Relaxed point defects in Sr4Sn4O11 (P1)

Each is one defect in a periodic cell, named by the atoms that it adds and removes. Nearby atoms may have rearranged, and its site needn't be the most stable one. Unless it was free, the lattice is the bulk crystal's, which may come from another functional.

Rb in place of one Sr atom (O44RbSn16Sr15, charge +1), loosely relaxed in r2SCAN:
76
Lattice="-5.5398 5.6351 -8.1771 0.382 11.3941 0.0381 11.4945 -0.0177 -0.0349" pbc="T T T"
Sr 5.911 5.623 -8.199
Sr 3.439 8.589 -8.158
Sr 0.304 5.928 -8.104
O -3.075 6.139 -8.138
O -5.12 8.781 -8.071
Sr 6.066 11.396 -8.117
O 3.212 11.589 -8.095
O -2.838 11.733 -8.132
O -5.083 14.276 -8.06
Sr -2.464 14.485 -8.058
Sr -2.588 8.772 -8.005
Sr 0.521 11.565 -8.014
O -0.905 15.754 -6.611
O 4.817 7.105 -6.417
O -1.177 10.046 -6.391
O -0.914 7.198 -6.346
O -0.783 12.892 -6.269
O 7.281 4.542 -6.23
Sn -2.615 5.892 -6.15
Sn 0.416 8.774 -6.178
O 4.502 9.914 -6.19
O 5.081 12.741 -6.154
Sn 0.588 14.445 -6.181
O 4.656 15.615 -6.207
Sn 3.146 5.908 -6.137
O 2.064 7.616 -6.125
Sn 6.135 8.684 -6.053
Sn -2.439 11.622 -6.097
Sn 3.348 11.604 -6.063
O 1.443 4.728 -6.008
O 2.242 13.306 -6.004
Sn 6.305 14.404 -6.034
O 1.643 10.444 -5.876
O 7.413 10.351 -5.928
O -3.69 7.592 -5.746
O 7.903 13.202 -5.709
O 0.028 3.045 -4.151
Sr 2.99 3.167 -4.194
O -2.245 5.566 -4.202
Sr -2.498 2.958 -4.052
Sr 0.233 5.8 -4.071
Rb 5.992 5.928 -4.096
O 3.102 6.088 -4.052
O 0.224 8.745 -4.14
Sr -2.326 8.842 -4.056
Sr 3.171 8.815 -4.136
Sr 6.212 11.645 -4.087
O 5.564 3.06 -4.007
O 5.766 8.82 -3.99
O -2.083 11.5 -4.048
Sr 0.419 11.486 -3.966
O 3.541 11.733 -3.991
O 7.339 1.73 -2.31
O 7.648 10.039 -2.303
O 1.746 4.486 -2.195
Sn 8.83 5.737 -2.089
O 10.138 7.303 -2.066
O 1.886 10.195 -2.105
Sn 0.343 2.891 -2.005
Sn 5.793 3.065 -2.004
Sn 3.111 6.005 -1.986
Sn 0.462 8.535 -2.014
Sn 5.923 8.957 -1.985
Sn 9.09 11.524 -2.033
O -1.26 1.518 -1.876
O 10.313 4.324 -1.871
Sn 3.206 11.79 -1.947
O 4.346 7.656 -1.81
O -0.966 10.067 -1.85
O 4.238 1.887 -1.653
O 4.72 4.773 -1.702
O 4.797 10.536 -1.633
O 6.393 3.26 -0.069
O 6.539 8.546 -0.108
O 8.451 0.158 -0.041
Sr 9.121 8.685 0.001

Rb in place of one Sr atom (O44RbSn16Sr15, atomic moments summing to 0.7 μB), loosely relaxed in r2SCAN:
76
Lattice="-5.5398 5.6351 -8.1771 0.382 11.3941 0.0381 11.4945 -0.0177 -0.0349" pbc="T T T"
Sr 0.205 5.704 -8.159
O 2.752 5.97 -8.173
O -4.968 8.708 -8.161
O 0.73 8.717 -8.179
O 0.939 14.386 -8.155
Sr -5.466 5.747 -8.12
O -2.901 5.962 -8.13
Sr 3.272 8.629 -8.123
Sr -2.455 8.669 -8.07
Sr -5.29 11.406 -8.128
Sr 0.397 11.41 -8.123
O -2.71 11.658 -8.096
O 2.955 11.67 -8.134
Sr 3.462 14.31 -8.093
O -4.777 14.378 -8.14
Sr -2.277 14.333 -8.047
O 4.818 7.107 -6.417
O 4.553 9.944 -6.441
O -1.131 9.999 -6.388
O 5.019 12.793 -6.396
O 4.754 15.642 -6.426
O -0.977 15.652 -6.38
O -0.91 7.119 -6.331
O -0.723 12.816 -6.321
Sn 3.16 5.881 -6.162
Sn -2.591 5.872 -6.11
Sn 0.404 8.701 -6.11
Sn 6.132 8.694 -6.137
Sn -2.413 11.561 -6.071
Sn 3.345 11.571 -6.126
Sn 0.593 14.396 -6.096
Sn 6.322 14.377 -6.122
O 7.387 10.339 -5.982
O 1.5 4.623 -5.908
O 7.258 4.559 -5.932
O 7.604 7.361 -5.889
O 2.026 7.524 -5.88
O 1.682 10.336 -5.899
O -3.587 13.19 -5.765
O 2.192 13.206 -5.751
O 3.529 5.754 -4.158
Sr 6.008 5.953 -4.158
O 5.567 2.932 -4.112
O -0.135 2.956 -4.074
Sr -2.681 3.158 -4.111
Sr 3.04 3.246 -4.097
O -2.218 5.682 -4.114
Sr 0.251 5.953 -4.106
O 5.763 8.693 -4.087
Sr 3.172 8.918 -4.093
O 3.709 11.432 -4.115
Sr 6.178 11.625 -4.137
Sr 0.441 11.661 -4.111
O 0.341 8.614 -4.03
Rb -2.484 8.779 -4.01
O -2.053 11.657 -4.047
O 1.522 4.537 -2.313
O 7.301 4.456 -2.347
O 1.668 10.288 -2.235
O 7.351 10.362 -2.193
Sn 8.831 5.957 -2.067
Sn 3.068 6.052 -2.056
Sn 0.151 3.063 -2.01
Sn 5.852 3.07 -2.045
Sn 0.327 8.781 -1.983
Sn 6.043 8.794 -2.028
Sn 9.033 11.635 -2.022
Sn 3.239 11.725 -2.031
O 4.986 7.084 -1.863
O 4.703 1.421 -1.844
O -1.102 1.472 -1.782
O 4.292 4.348 -1.765
O -0.836 7.134 -1.814
O 10.092 4.34 -1.732
O 4.438 10.008 -1.734
O 10.282 10.046 -1.658

Rb in place of one Sr atom (O44RbSn16Sr15, charge -1), relaxed in r2SCAN:
76
Lattice="-5.5398 5.6351 -8.1771 0.382 11.3941 0.0381 11.4945 -0.0177 -0.0349" pbc="T T T"
Sr 5.978 5.679 -8.167
O -4.957 8.736 -8.151
O 0.703 8.716 -8.171
Sr 3.23 8.698 -8.192
O 0.987 14.381 -8.153
Sr 0.238 5.711 -8.136
O 2.797 5.911 -8.136
O -2.952 6.009 -8.124
Sr -2.481 8.672 -8.099
Sr 0.378 11.448 -8.108
Sr 6.128 11.402 -8.144
O -2.807 11.662 -8.073
O 2.945 11.659 -8.096
O -4.836 14.362 -8.125
Sr -2.312 14.422 -8.078
Sr 3.488 14.37 -8.117
O 4.816 7.136 -6.479
O 4.559 9.948 -6.466
O -1.19 9.954 -6.435
O 5.01 12.803 -6.359
O 4.762 15.645 -6.355
O -0.94 15.678 -6.43
O -0.891 7.098 -6.345
O -0.743 12.831 -6.324
O 7.361 4.473 -6.075
Sn -2.59 5.888 -6.122
Sn 3.167 5.913 -6.146
Sn 0.379 8.707 -6.121
Sn 6.125 8.675 -6.123
Sn -2.42 11.567 -6.085
Sn 3.336 11.569 -6.111
Sn 0.594 14.399 -6.101
Sn 6.329 14.367 -6.087
O 1.502 4.611 -5.919
O 1.994 7.546 -5.85
O 1.648 10.334 -5.864
O 7.419 10.29 -5.873
O -3.705 7.562 -5.808
O 7.872 13.117 -5.678
O 2.167 13.19 -5.703
O 5.564 2.909 -4.075
O -0.141 2.991 -4.071
Sr -2.67 3.192 -4.127
Sr 3.039 3.29 -4.134
O -2.19 5.685 -4.141
O 3.303 5.828 -4.129
Sr 0.278 5.937 -4.113
Rb 6.021 5.889 -4.067
O 0.051 8.632 -4.06
O 5.725 8.789 -4.07
Sr -2.497 8.906 -4.065
Sr 3.204 8.896 -4.1
O -1.955 11.368 -4.122
O 3.726 11.377 -4.127
Sr 6.178 11.591 -4.083
Sr 0.468 11.669 -4.057
O 1.58 4.449 -2.303
O 7.514 10.087 -2.307
O 1.745 10.164 -2.268
O 7.514 4.149 -2.206
Sn 8.778 6.01 -2.084
Sn 8.99 11.721 -2.071
Sn 0.129 3.101 -1.997
Sn 5.829 3.112 -2.034
Sn 2.992 6.095 -2.031
Sn 0.322 8.756 -1.994
Sn 6.011 8.791 -2.008
Sn 3.247 11.782 -2.045
O -0.951 1.425 -1.839
O 4.795 1.421 -1.832
O -0.863 7.149 -1.806
O 10.145 4.424 -1.709
O 4.339 4.451 -1.739
O 4.781 7.253 -1.674
O 4.529 10.139 -1.671
O 10.285 10.061 -1.729

One interstitial H atom (HO11Sn4Sr4, net moment 0.5 μB), relaxed in r2SCAN with the lattice free:
20
Lattice="-0.1356 -5.7717 0.0085 -5.7492 0.065 -0.0101 0.1136 5.7407 -8.2083" pbc="T T T"
Sr -5.741 0.071 -8.207
O -3.228 0.373 -8.194
O -5.218 3.221 -8.206
Sr -2.699 2.956 -8.146
O -1.152 1.466 -6.464
O -1.481 4.359 -6.477
Sn -2.825 0.249 -6.175
Sn -5.616 3.149 -6.183
O -4.472 -0.999 -5.888
O -4.011 1.898 -5.808
Sr -2.902 -2.418 -4.159
O -2.42 0.122 -4.156
Sr -5.697 0.42 -4.185
O -0.417 -2.742 -4.148
O -4.499 -0.93 -2.372
H -4.172 -3.876 -2.292
Sn -5.765 -2.584 -2.08
Sn -2.79 0.244 -2.069
O -1.22 -4.331 -1.799
O -1.671 -1.46 -1.762

One interstitial H atom (HO44Sn16Sr16, charge +1), loosely relaxed in r2SCAN:
77
Lattice="-5.5398 5.6351 -8.1771 0.382 11.3941 0.0381 11.4945 -0.0177 -0.0349" pbc="T T T"
Sr 0.212 5.739 -8.157
Sr 5.991 5.68 -8.158
O 0.785 8.709 -8.176
O 2.787 5.936 -8.135
O -2.952 5.98 -8.092
Sr 3.306 8.57 -8.098
O -4.928 8.692 -8.13
Sr -2.423 8.672 -8.122
Sr -5.262 11.397 -8.106
Sr 0.385 11.411 -8.127
O -2.729 11.666 -8.097
O -4.798 14.395 -8.144
Sr -2.284 14.393 -8.061
Sr 3.444 14.378 -8.101
O 4.57 9.957 -6.466
O 4.848 7.1 -6.394
O -1.167 9.951 -6.383
O 5.043 12.783 -6.379
O 4.762 15.63 -6.403
O -0.905 7.105 -6.342
O -0.714 12.824 -6.342
O -1.005 15.657 -6.291
Sn 3.355 11.578 -6.155
Sn -2.601 5.905 -6.084
Sn 3.165 5.87 -6.133
Sn 0.404 8.696 -6.109
Sn 6.147 8.692 -6.121
Sn -2.395 11.586 -6.094
Sn 0.593 14.402 -6.098
Sn 6.335 14.385 -6.11
O 1.501 4.611 -5.895
O 7.255 4.601 -5.903
O 1.699 10.319 -5.898
O 7.437 10.304 -5.881
O 1.997 7.499 -5.77
O 2.204 13.208 -5.831
O 7.716 7.476 -5.687
O -3.573 13.202 -5.735
O -0.104 2.926 -4.069
O 5.615 2.97 -4.085
Sr -2.656 3.191 -4.121
Sr 3.061 3.21 -4.121
O 3.543 5.719 -4.141
Sr 0.287 5.934 -4.121
Sr 5.995 5.965 -4.119
O 5.735 8.685 -4.073
Sr -2.498 8.959 -4.054
Sr 3.204 8.957 -4.077
O -2.009 11.465 -4.1
O 3.699 11.464 -4.134
Sr 0.452 11.651 -4.097
Sr 6.172 11.663 -4.109
O -2.213 5.769 -4.036
O 0.047 8.625 -4.045
O 1.559 4.481 -2.296
O 7.314 4.571 -2.342
H 7.771 7.327 -2.277
O 1.686 10.21 -2.286
O 7.434 10.212 -2.324
Sn 3.065 6.056 -2.062
Sn 8.991 11.739 -2.054
Sn 0.211 2.999 -2.004
Sn 5.903 3.096 -2.036
Sn 8.944 5.848 -2.035
Sn 0.29 8.775 -1.991
Sn 5.987 8.852 -2.021
Sn 3.201 11.782 -2.033
O -0.975 1.38 -1.807
O 4.712 1.47 -1.832
O -0.888 7.106 -1.769
O 4.966 7.143 -1.827
O 10.197 10.008 -1.765
O 10.119 4.231 -1.719
O 4.365 4.403 -1.731
O 4.439 10.106 -1.711
O 8.494 6.054 -0.032
O 6.457 8.822 0.007

One interstitial H atom (HO44Sn16Sr16, charge -1), loosely relaxed in r2SCAN:
77
Lattice="-5.5398 5.6351 -8.1771 0.382 11.3941 0.0381 11.4945 -0.0177 -0.0349" pbc="T T T"
Sr 5.892 5.747 -8.171
Sr 3.291 8.763 -8.166
Sr 0.409 11.354 -8.168
O -3.092 6.042 -8.138
O 2.645 6.021 -8.122
O -4.959 8.723 -8.062
Sr -2.377 8.659 -8.131
Sr 6.195 11.328 -8.093
O -2.755 11.472 -8.14
O 2.892 11.598 -8.067
Sr 3.371 14.295 -8.058
O 0.9 14.46 -8.056
O -4.771 14.606 -8.11
O 0.732 8.793 -8.037
O -1.109 15.626 -6.494
O -0.972 7.109 -6.437
O 4.749 7.116 -6.408
O 4.554 10.025 -6.429
O -0.744 12.753 -6.354
O 4.972 12.831 -6.414
O 4.66 15.661 -6.416
O -1.276 9.933 -6.204
Sn -2.64 5.886 -6.114
Sn 3.086 5.9 -6.109
Sn 6.092 8.686 -6.101
Sn -2.448 11.593 -6.091
Sn 3.266 11.577 -6.085
Sn 0.515 14.431 -6.071
Sn 6.295 14.437 -6.142
Sn 0.338 8.678 -6.03
O 7.153 4.676 -5.858
O -3.563 13.261 -5.934
O 1.445 4.645 -5.832
O 7.388 10.359 -5.841
O 1.638 10.299 -5.729
O 2.127 13.217 -5.719
O 1.907 7.469 -5.614
O 7.671 7.467 -5.635
O 5.599 2.918 -4.157
O -2.126 5.618 -4.18
O 5.615 8.782 -4.151
O -0.262 2.972 -4.1
Sr 3.12 3.148 -4.097
Sr -2.745 3.192 -4.132
O 3.529 5.734 -4.084
Sr 5.982 5.937 -4.062
Sr 8.893 8.998 -4.053
Sr 6.067 11.621 -4.125
Sr 0.35 11.705 -4.138
Sr 0.326 5.933 -4.018
O -0.14 8.608 -3.989
Sr 3.173 8.884 -3.967
O 3.601 11.576 -4.04
O -2.17 11.683 -4.016
O 1.678 4.49 -2.329
O 7.364 4.586 -2.312
O 1.909 7.45 -2.262
O 1.549 10.415 -2.304
O 7.318 10.539 -2.274
Sn 8.882 5.989 -2.119
Sn 6.073 2.889 -2.022
Sn 0.263 2.952 -2.014
Sn 3.175 5.833 -2.027
Sn 6.168 8.656 -2.044
Sn 0.34 8.794 -1.957
Sn 3.212 11.63 -1.968
Sn 8.937 11.702 -1.964
O 4.396 1.532 -1.774
O 4.532 4.288 -1.768
O 10.105 1.609 -1.726
O 10.366 4.483 -1.716
O 4.694 7.117 -1.732
O 4.461 9.999 -1.741
O 10.146 10.022 -1.733
H -0.743 7.384 -1.568
Sr 5.658 0.016 -0.027
Sr 3.277 8.569 -0.007

One interstitial Ag atom (AgO44Sn16Sr16, charge +1), loosely relaxed in r2SCAN:
77
Lattice="-5.5398 5.6351 -8.1771 0.382 11.3941 0.0381 11.4945 -0.0177 -0.0349" pbc="T T T"
Sr 5.82 5.771 -8.204
Sr -2.362 8.704 -8.165
O -3.047 5.967 -8.096
O 2.645 6.062 -8.109
O -4.978 8.579 -8.062
O 0.72 8.682 -8.119
Sr -4.947 11.12 -8.081
O -2.507 11.68 -8.134
O 0.484 14.281 -8.138
Sr -2.414 14.447 -8.092
O -4.856 14.68 -8.113
Sr 2.918 14.925 -8.096
Sr 0.376 11.457 -8
O 5.019 12.732 -6.562
O 4.719 7.104 -6.364
O -1.052 7.157 -6.392
O -1.19 10.019 -6.381
O 4.533 9.982 -6.392
O -1.119 15.65 -6.302
O 4.616 15.651 -6.328
Sn 3.267 11.585 -6.173
Sn -2.692 5.913 -6.057
Sn 3.048 5.951 -6.088
Sn 6.05 8.637 -6.074
Sn 0.309 8.691 -6.068
Sn -2.45 11.573 -6.064
O 2.206 13.313 -6.102
Sn 0.493 14.413 -6.067
Sn 6.243 14.395 -6.148
O 1.358 4.682 -6.05
O -0.775 12.803 -6.034
O -3.622 13.204 -5.989
O 7.419 10.252 -5.93
O 7.199 4.573 -5.819
O 1.604 10.357 -5.811
O 7.562 7.4 -5.57
O 1.849 7.493 -5.577
Sr -2.629 3.059 -4.26
Sr 3.035 3.118 -4.173
O 0.048 3.052 -4.061
O 3.411 5.68 -4.095
O -2.161 5.773 -4.056
Sr 5.957 5.792 -4.096
O 5.608 8.854 -4.089
Sr 6.026 11.495 -4.102
O 3.533 11.72 -4.122
O 5.947 14.209 -4.093
Sr 0.354 5.9 -3.976
O -0.18 8.784 -4.032
Sr 3.046 9.02 -4
O -2.347 11.527 -4.033
Sr 0.181 11.554 -4.025
Sr 8.76 8.854 -3.904
O 7.639 4.119 -2.396
O 7.31 7.155 -2.359
O 1.76 7.419 -2.274
O 1.527 10.376 -2.293
O 1.885 4.421 -2.057
Sn 8.802 5.73 -2.128
O 7.232 10.168 -2.085
Sn 0.311 2.942 -1.999
Sn 6.002 2.914 -2.044
Sn 3.296 6.017 -2.049
Sn 5.783 8.608 -2.041
Sn 0.219 8.836 -1.992
Sn 3.053 11.797 -2.003
Sn 8.767 11.807 -2.015
O 10.143 1.65 -1.896
O 4.374 1.656 -1.772
O 4.842 4.607 -1.842
O 4.324 10.157 -1.806
O -0.983 4.545 -1.709
O 10.114 10.223 -1.746
Ag 10.188 7.287 -0.66
Sr 5.481 0.097 -0.025
Sr 8.849 3.086 -0.015
O 8.402 5.714 -0.021

One interstitial Ag atom (AgO44Sn16Sr16, charge +3), loosely relaxed in r2SCAN:
77
Lattice="-5.5398 5.6351 -8.1771 0.382 11.3941 0.0381 11.4945 -0.0177 -0.0349" pbc="T T T"
Sr 3.34 8.613 -8.192
Sr 5.962 5.682 -8.15
Sr 0.192 5.938 -8.112
Sr -2.497 8.85 -8.112
Sr -5.312 11.292 -8.124
O -2.758 11.692 -8.109
Sr 0.445 11.705 -8.114
Sr 3.561 14.166 -8.126
O -4.934 14.386 -8.1
Sr -2.387 14.547 -8.075
O -3.057 6.18 -8.049
O -5.021 8.534 -8.042
O -0.949 15.768 -6.458
O -1.073 10.093 -6.383
O 5.006 12.742 -6.361
O 4.583 9.935 -6.325
Sn 3.107 5.885 -6.197
O 4.86 7.016 -6.247
O -1.034 7.287 -6.197
Sn 0.458 8.741 -6.201
O -0.81 12.95 -6.249
O 4.709 15.623 -6.247
Sn -2.623 5.896 -6.06
O 2.091 7.602 -6.058
Sn 6.142 8.636 -6.053
Sn 3.332 11.544 -6.146
Sn -2.411 11.626 -6.11
Sn 6.307 14.323 -6.111
Sn 0.596 14.482 -6.15
O 7.27 4.508 -6.01
O 1.444 4.724 -6.026
O 7.566 10.174 -5.964
O 1.667 10.386 -6.005
O 2.186 13.22 -6.003
O 7.806 13.073 -5.654
O 7.603 7.342 -5.397
Sr 5.679 5.564 -4.34
Sr -2.098 8.932 -4.327
Sr 6.096 11.576 -4.25
Sr -2.498 3.022 -4.169
Sr 2.964 3.126 -4.17
Sr 0.511 11.618 -4.153
O 0.094 3.015 -4.11
O 5.54 2.985 -4.066
O -2.146 5.536 -4.091
O 3.221 5.88 -4.112
O 0.35 8.706 -4.114
Sr 3.173 8.874 -4.113
O 3.494 11.599 -4.055
Sr 0.318 5.828 -4.048
O 5.748 8.963 -4.007
O -2.055 11.495 -4.042
Ag 7.403 7.401 -3.09
O 7.644 3.932 -2.268
O 7.257 10.766 -2.18
O 1.787 4.39 -2.097
Sn 9.004 5.669 -2.064
O 1.694 10.288 -2.099
Sn 0.347 2.854 -1.988
Sn 5.767 3.235 -2.034
Sn 3.01 6.132 -2.015
Sn 0.495 8.55 -2.004
Sn 9.191 11.374 -2.037
Sn 3.121 11.838 -1.952
O -1.235 1.412 -1.917
O -0.846 6.98 -1.87
Sn 5.889 9.081 -1.917
O 10.232 9.69 -1.918
O 4.255 1.915 -1.83
O 4.736 4.928 -1.847
O 4.36 7.707 -1.813
O 10.374 4.222 -1.718
O 4.546 10.47 -1.506
O 8.472 0.314 -0.086
O 6.222 2.921 -0.075
O 8.601 5.894 -0.035
O 6.5 8.736 -0.012

One interstitial Ag atom (AgO44Sn16Sr16, charge -1), loosely relaxed in r2SCAN:
77
Lattice="-5.5398 5.6351 -8.1771 0.382 11.3941 0.0381 11.4945 -0.0177 -0.0349" pbc="T T T"
Sr 3.222 8.87 -8.167
O 2.918 5.778 -8.08
O -3.072 5.905 -8.103
O -4.922 8.648 -8.081
O 0.453 8.994 -8.121
O -2.407 11.056 -8.095
Sr 0.348 11.544 -8.125
O 2.819 11.506 -8.109
Sr -2.366 8.56 -8.024
Sr -4.994 11.302 -7.96
O 0.848 14.423 -8.02
O -5.054 14.933 -8.03
Sr 3.239 14.749 -7.728
O 4.91 12.888 -6.606
O -0.954 7.089 -6.472
O 4.599 10.038 -6.453
O -1.13 15.546 -6.509
O -3.61 13.146 -6.436
O 4.832 7.054 -6.345
O -0.717 12.72 -6.175
Sn -2.627 5.83 -6.11
O 2.09 7.714 -6.118
Sn 0.345 8.69 -6.065
Sn 6.105 8.667 -6.097
Sn -2.421 11.543 -6.089
Sn 3.27 11.602 -6.138
Sn 6.282 14.386 -6.12
Sn 3.059 5.979 -6.049
Sn 0.507 14.418 -6.024
O 1.379 4.745 -5.9
O 4.279 4.302 -5.849
O -1.268 9.9 -5.831
O 7.418 10.285 -5.826
O 1.596 10.378 -5.762
O 2.217 13.327 -5.794
O 7.208 4.564 -5.696
O 7.714 7.433 -5.635
Sr -2.338 14.355 -4.37
O -1.955 5.464 -4.258
Sr 5.742 5.962 -4.232
O 5.593 8.741 -4.155
O 3.62 11.601 -4.115
O -2.418 11.867 -4.064
O 6.2 13.884 -4.125
O -0.165 2.912 -4.038
Sr 3.224 2.95 -3.989
O 3.167 6.223 -4.008
O 0.166 8.408 -4.019
Sr 3.108 8.855 -4.02
Sr 6.068 11.351 -3.959
Sr 0.245 11.561 -4.029
Sr 8.952 8.945 -3.943
Sr 0.393 5.876 -3.825
Sn 8.543 5.684 -2.527
O 7.781 3.828 -2.333
O 1.886 4.214 -2.278
O 4.827 4.54 -2.295
O 1.769 10.028 -2.245
O 7.534 10.257 -2.178
O -1.067 10.469 -2.099
Sn 6.022 2.823 -2.033
Sn 0.175 3.055 -1.988
Sn 3.169 5.81 -1.963
Sn 6.131 8.559 -2.006
Sn 3.11 11.675 -2.018
Sn 8.854 11.827 -1.977
Sn 0.183 8.761 -1.9
O 4.281 1.706 -1.793
O 4.621 10.219 -1.817
O 10.08 1.786 -1.701
O -0.956 4.734 -1.726
O 1.563 7.084 -1.726
O 4.404 7.337 -1.602
Ag 9.942 7.112 -0.988
Sr 3.068 8.852 -0.152
Sr 11.387 0.277 -0.106
Sr 6.013 11.365 0.003

One interstitial Ag atom (AgO44Sn16Sr16, atomic moments summing to 0.9 μB), loosely relaxed in r2SCAN:
77
Lattice="-5.5398 5.6351 -8.1771 0.382 11.3941 0.0381 11.4945 -0.0177 -0.0349" pbc="T T T"
O -3.064 5.972 -8.066
O 2.611 6.058 -8.106
O 0.743 8.715 -8.101
Sr -4.934 11.087 -8.081
O -2.499 11.688 -8.131
O 0.502 14.28 -8.145
Sr -2.425 14.435 -8.101
O -4.848 14.717 -8.104
Sr 2.921 14.922 -8.105
O -4.975 8.591 -8.002
Sr 0.376 11.436 -7.991
O 5.036 12.73 -6.571
O 4.712 7.096 -6.368
O -1.056 7.162 -6.412
O -1.204 10.007 -6.382
O 4.535 9.976 -6.412
O 4.605 15.645 -6.343
O -1.127 15.65 -6.341
Sn 3.272 11.579 -6.183
Sn -2.696 5.915 -6.051
Sn 3.045 5.945 -6.089
Sn 6.052 8.629 -6.054
Sn 0.304 8.686 -6.062
Sn -2.448 11.574 -6.062
O -0.767 12.788 -6.054
O 2.208 13.311 -6.105
Sn 0.488 14.414 -6.086
Sn 6.245 14.404 -6.15
O 1.359 4.683 -6.048
O -3.612 13.213 -5.992
O 7.425 10.264 -5.903
O 7.198 4.573 -5.796
O 1.592 10.358 -5.795
O 1.845 7.485 -5.56
O 7.557 7.391 -5.507
Sr -2.62 3.065 -4.261
Sr 3.03 3.099 -4.151
O 3.578 11.688 -4.171
O 5.556 2.828 -4.142
O -0.015 3.099 -4.116
O 3.431 5.673 -4.1
O -2.133 5.756 -4.063
Sr 5.965 5.77 -4.074
O 5.59 8.867 -4.086
Sr 6.033 11.506 -4.108
Sr 0.378 5.873 -3.953
O -0.198 8.768 -4.037
Sr 3.036 9.033 -4.001
O -2.34 11.537 -4.031
Sr 0.185 11.572 -4.013
Sr 8.761 8.877 -3.897
O 7.639 4.141 -2.416
O 7.337 7.166 -2.358
O 1.811 7.448 -2.27
O 1.497 10.358 -2.303
O 1.909 4.483 -2.06
Sn 8.816 5.734 -2.135
O 7.219 10.16 -2.096
Sn 0.289 2.918 -2.015
Sn 6.033 2.897 -2.04
Sn 3.312 6.016 -2.049
Sn 5.773 8.588 -2.044
Sn 0.21 8.826 -1.99
Sn 3.071 11.784 -2.007
Sn 8.732 11.816 -2.015
O 10.013 1.676 -1.886
O 4.429 1.653 -1.763
O 4.869 4.612 -1.841
O 4.323 10.125 -1.791
O 10.085 10.221 -1.751
O -0.985 4.56 -1.709
Ag 10.203 7.275 -0.644
Sr 11.358 0.157 -0.055
Sr 5.475 0.082 -0.025
Sr 3.174 3.053 -0.016
Sr 8.856 3.085 -0.015
O 8.393 5.714 -0.021

One interstitial Ag atom (AgO44Sn16Sr16, charge +2, atomic moments summing to 0.7 μB), loosely relaxed in r2SCAN:
77
Lattice="-5.5398 5.6351 -8.1771 0.382 11.3941 0.0381 11.4945 -0.0177 -0.0349" pbc="T T T"
Sr 5.932 5.676 -8.166
Sr 0.2 5.924 -8.129
Sr -2.466 8.828 -8.125
Sr -5.313 11.301 -8.123
O -2.751 11.674 -8.113
Sr 0.454 11.657 -8.128
Sr 3.534 14.216 -8.149
O -4.936 14.408 -8.108
Sr -2.393 14.536 -8.072
O -3.066 6.172 -8.043
O -5 8.555 -8.044
O -0.957 15.754 -6.468
O 4.573 9.928 -6.362
O -1.082 10.075 -6.392
O 5.02 12.737 -6.368
O 4.873 7.006 -6.252
O -0.788 12.929 -6.261
O 4.699 15.616 -6.258
Sn 3.105 5.887 -6.185
O -1.02 7.272 -6.208
Sn 0.46 8.741 -6.187
Sn -2.62 5.893 -6.059
Sn 6.134 8.638 -6.057
Sn -2.403 11.624 -6.118
Sn 3.341 11.551 -6.145
Sn 6.301 14.326 -6.12
Sn 0.592 14.473 -6.141
O 7.259 4.521 -6.005
O 1.43 4.726 -6.017
O 2.1 7.612 -6.015
O 1.662 10.402 -5.99
O 2.203 13.234 -5.973
O 7.547 10.193 -5.946
O 7.827 13.095 -5.694
O 7.623 7.367 -5.415
Sr 5.686 5.55 -4.317
Sr -2.118 8.97 -4.303
Sr 2.986 3.121 -4.152
Sr 6.127 11.579 -4.22
Sr -2.522 3.02 -4.134
O 0.076 3.013 -4.104
O 5.541 2.985 -4.095
O -2.127 5.534 -4.099
O 3.237 5.842 -4.112
O 0.32 8.717 -4.109
Sr 3.165 8.89 -4.089
O -2.037 11.494 -4.081
Sr 0.497 11.623 -4.135
O 3.534 11.573 -4.064
Sr 0.316 5.823 -4.034
O 5.711 8.933 -4.021
Ag 7.391 7.408 -3.114
O 7.649 4.053 -2.261
O 7.255 10.586 -2.18
O 1.793 4.368 -2.108
Sn 8.999 5.703 -2.067
O 1.7 10.282 -2.121
Sn 9.098 11.501 -2.055
Sn 0.348 2.861 -1.983
Sn 5.848 3.15 -2.047
Sn 3.027 6.095 -2.016
Sn 0.449 8.605 -2.005
Sn 3.117 11.845 -1.954
O -1.175 1.431 -1.905
O 4.737 4.842 -1.856
O -0.866 7.03 -1.857
Sn 5.871 9.046 -1.909
O 10.222 9.809 -1.911
O 4.274 1.884 -1.832
O 4.359 7.676 -1.813
O 10.389 4.258 -1.728
O 4.519 10.443 -1.509
O 8.462 0.305 -0.048
O 6.234 2.944 -0.045
Sr 8.872 2.977 -0.033
O 8.603 5.92 -0.027
O 6.478 8.704 0.004
